Relaxed structures: C2/c Bi2Ti4O11(201) on P-3m1 HfSe2(0001)

1 cell of Bi2Ti4O11(201) on 5 of HfSe2(0001), with [010] along [11-20]; the film is strained by −1.2% and −4.2% in the plane and +2.4% along its normal. The learned potential PET-MAD placed the film on the substrate, for up to three pairs of terminations. DFT then relaxed up to 6 Å on each side of the interface, with the rest of the substrate held and the rest of the film rigid, and the same atoms of each slab alone.

The interface (12 Bi, 20 Hf, 66 O, 40 Se and 24 Ti atoms), relaxed in r2SCAN+rVV10:
162
Lattice="3.7548 0 0 -1.8774 16.2586 0 0 0 57.6" pbc="T T F"
Se 1.875 1.083 7.148
Se -0.003 4.334 7.148
Se 1.875 7.586 7.148
Se -0.002 10.838 7.148
Se 1.875 14.09 7.148
Hf 1.873 3.245 8.703
Hf -0.004 6.497 8.703
Hf 1.873 9.749 8.703
Hf -0.004 13.001 8.703
Hf 1.873 16.252 8.703
Se -0.002 2.17 10.254
Se 1.876 5.422 10.254
Se -0.002 8.673 10.254
Se 1.876 11.925 10.254
Se -0.002 15.177 10.254
Se 1.877 1.084 13.36
Se 0 4.336 13.36
Se 1.877 7.587 13.36
Se 0 10.839 13.36
Se 1.877 14.091 13.36
Hf 0 0 14.915
Hf 1.877 3.252 14.915
Hf 0 6.503 14.915
Hf 1.877 9.755 14.915
Hf 0 13.007 14.915
Se 0 2.168 16.47
Se 1.877 5.42 16.47
Se 0 8.671 16.47
Se 1.877 11.923 16.47
Se 0 15.175 16.47
Se 1.877 1.084 19.55
Se 0 4.336 19.55
Se 1.877 7.587 19.55
Se 0 10.839 19.55
Se 1.877 14.091 19.55
Hf 0 0 21.105
Hf 1.877 3.252 21.105
Hf 0 6.503 21.105
Hf 1.877 9.755 21.105
Hf 0 13.007 21.105
Se 0 2.168 22.66
Se 1.877 5.42 22.66
Se 0 8.671 22.66
Se 1.877 11.923 22.66
Se 0 15.175 22.66
Se 1.869 1.096 25.654
Se -0.007 4.36 25.748
Se 1.872 14.043 25.697
Se 1.872 7.545 25.797
Se -0.004 10.762 25.751
Hf 3.745 0 27.193
Hf 1.87 3.219 27.275
Hf 1.873 9.724 27.342
Hf -0.005 12.957 27.26
Hf -0.005 6.481 27.355
Se -0.011 15.179 28.744
Se -0.008 2.131 28.791
Se 1.873 11.915 28.832
Se 1.872 5.364 28.91
Se -0.004 8.647 28.916
O 1.837 13.858 31.092
O 0.034 0.758 31.551
O 1.784 3.169 31.733
Bi 0.201 15.738 31.937
O -0.02 5.324 31.958
Ti 1.872 4.88 32.195
O 1.857 6.964 32.254
O -0.008 9.036 32.304
Ti -0.021 7.243 32.634
O 1.868 11.037 32.555
Ti 1.883 13.104 32.61
O -0.004 12.692 32.808
Ti -0.02 10.75 32.9
Bi 0.165 2.179 33.074
O 1.782 14.86 33.435
O 1.888 0.928 33.648
O 1.862 4.582 34.003
O -0.02 7.174 34.433
O -0.027 10.525 34.747
O 1.911 12.804 34.998
Ti 1.815 14.679 35.314
Bi 1.775 9.165 35.458
O -0.038 14.948 35.464
O -0.025 0.421 35.596
O 1.808 2.525 35.835
Ti 1.865 4.291 35.787
Ti 1.859 0.66 35.872
O -0.015 4.609 36.088
O 1.853 6.359 36.242
Ti -0.037 6.54 36.239
Bi -0.309 12.156 36.399
O -0.001 8.445 36.696
O 1.839 10.723 36.868
O 1.874 14.246 37.245
O 1.873 0.582 37.688
O 1.911 4.102 38.064
O -0.041 6.402 38.262
Bi 0.169 2.809 38.552
Ti 0.024 8.245 38.706
O 1.89 8.526 38.703
O 0.005 10.238 38.858
Ti 1.87 14.124 39.048
O 1.945 12.311 39.104
Ti 1.876 10.498 39.173
O 0.002 14.385 39.362
Ti 1.9 0.118 39.515
O 1.886 16.096 39.513
Bi 2.04 5.55 39.665
O 1.833 1.96 39.956
O 0.033 4.259 40.152
O 0.002 7.785 40.531
O 1.874 10.379 40.974
O 1.843 13.903 41.349
O 0.035 16.198 41.547
Bi -0.173 12.607 41.84
Ti 1.848 1.784 41.992
O -0.016 2.065 41.987
O 1.869 3.777 42.142
Ti -0.003 7.663 42.333
O -0.07 5.85 42.389
Ti -0.002 4.037 42.459
O 1.87 7.923 42.648
O -0.015 9.634 42.799
Ti 1.851 9.915 42.8
Bi 1.711 15.35 42.951
O 1.917 11.759 43.242
O -0.038 14.06 43.439
O 1.874 1.324 43.815
O -0.004 3.919 44.259
O 0.033 7.439 44.634
O 1.837 9.739 44.832
Bi 2.201 5.976 45.097
O 0.008 11.81 45.246
Ti 1.9 11.621 45.274
O 1.875 13.566 45.375
Ti 1.887 1.26 45.629
Ti -0.007 13.889 45.658
O 0.055 15.647 45.661
O 0.017 1.492 45.908
O 1.912 3.224 46.044
Bi 0.086 8.983 46.059
Ti 0.064 3.491 46.229
O -0.039 5.349 46.509
O 1.891 7.632 46.761
O 1.881 10.992 47.076
O -0.004 13.58 47.442
O 1.846 0.995 47.898
O 0.105 3.311 48.109
Bi 1.678 15.984 48.484
Ti 1.886 7.399 48.606
O 1.875 5.458 48.754
Ti 1.881 10.891 48.873
Ti -0.014 5.051 48.969
O 0.002 7.124 48.95
O 1.874 9.11 49.24
Ti -0.017 13.257 49.212
O 0.005 11.178 49.26
O 1.879 12.821 49.506
Bi 1.606 2.413 49.649
O 0.064 14.933 49.776
O -0.069 1.122 50.033
O 0.056 4.294 50.48

The strained slab of C2/c Bi2Ti4O11(201) alone (12 Bi, 66 O and 24 Ti atoms), relaxed in r2SCAN+rVV10:
102
Lattice="3.7548 0 0 -1.8774 16.2586 0 0 0 33.6" pbc="T T F"
O 1.822 13.843 7.061
O 0.058 0.792 7.541
O 1.795 3.203 7.807
Bi 0.262 15.762 7.91
O -0.013 5.336 8.037
Ti 1.884 4.896 8.328
O 1.863 6.966 8.314
O -0.007 9.04 8.333
O 1.864 11.031 8.606
Ti 1.877 13.1 8.572
Ti -0.015 7.259 8.688
O -0.01 12.69 8.812
Ti -0.024 10.757 8.948
Bi 0.201 2.17 9.101
O 1.758 14.846 9.434
O 1.903 0.889 9.653
O 1.869 4.586 10.11
O -0.016 7.18 10.488
O -0.027 10.521 10.796
O 1.913 12.794 11.045
Ti 1.813 14.655 11.319
Bi 1.773 9.166 11.503
O -0.039 14.926 11.499
O -0.023 0.399 11.632
Ti 1.862 0.632 11.92
O 1.811 2.499 11.879
Ti 1.871 4.266 11.893
O -0.009 4.591 12.173
O 1.857 6.35 12.303
Ti -0.034 6.534 12.285
Bi -0.322 12.158 12.459
O 0.004 8.434 12.748
O 1.843 10.71 12.916
O 1.878 14.233 13.293
O 1.876 0.569 13.736
O 1.914 4.089 14.112
O -0.037 6.389 14.31
Bi 0.173 2.796 14.6
Ti 0.027 8.232 14.754
O 1.894 8.514 14.751
O 0.008 10.225 14.906
Ti 1.873 14.111 15.096
Ti 1.879 10.485 15.222
O 1.948 12.299 15.152
O 0.006 14.372 15.41
Ti 1.903 0.105 15.563
O 1.89 16.083 15.561
Bi 2.043 5.537 15.713
O 1.836 1.948 16.004
O 0.036 4.246 16.2
O 0.005 7.772 16.579
O 1.877 10.367 17.023
O 1.847 13.891 17.396
O 0.039 16.186 17.595
Bi -0.17 12.595 17.887
Ti 1.852 1.771 18.04
O -0.013 2.053 18.035
O 1.872 3.765 18.19
O -0.067 5.837 18.437
Ti 0 7.65 18.381
Ti 0.002 4.024 18.506
O 1.873 7.91 18.696
O -0.012 9.622 18.847
Ti 1.854 9.902 18.848
Bi 1.715 15.337 18.999
O 1.92 11.746 19.29
O -0.035 14.047 19.487
O 1.878 1.312 19.863
O -0.001 3.906 20.307
O 0.037 7.426 20.682
O 1.84 9.726 20.88
Bi 2.205 5.963 21.145
Ti 1.903 11.608 21.322
O 0.011 11.798 21.294
O 1.879 13.554 21.423
Ti 1.89 1.248 21.677
Ti -0.003 13.876 21.706
O 0.059 15.635 21.709
O 0.021 1.479 21.956
O 1.916 3.211 22.092
Bi 0.089 8.97 22.107
Ti 0.068 3.478 22.277
O -0.036 5.336 22.557
O 1.895 7.619 22.809
O 1.885 10.98 23.124
O 0 13.568 23.49
O 1.849 0.983 23.946
O 0.108 3.298 24.157
Bi 1.681 15.971 24.532
Ti 1.889 7.387 24.654
O 1.878 5.446 24.802
Ti 1.884 10.878 24.921
Ti -0.011 5.038 25.017
O 0.006 7.111 24.998
O 1.878 9.097 25.288
O 0.008 11.166 25.308
Ti -0.014 13.245 25.26
O 1.883 12.808 25.554
Bi 1.61 2.4 25.697
O 0.067 14.92 25.824
O -0.065 1.109 26.081
O 0.059 4.282 26.528
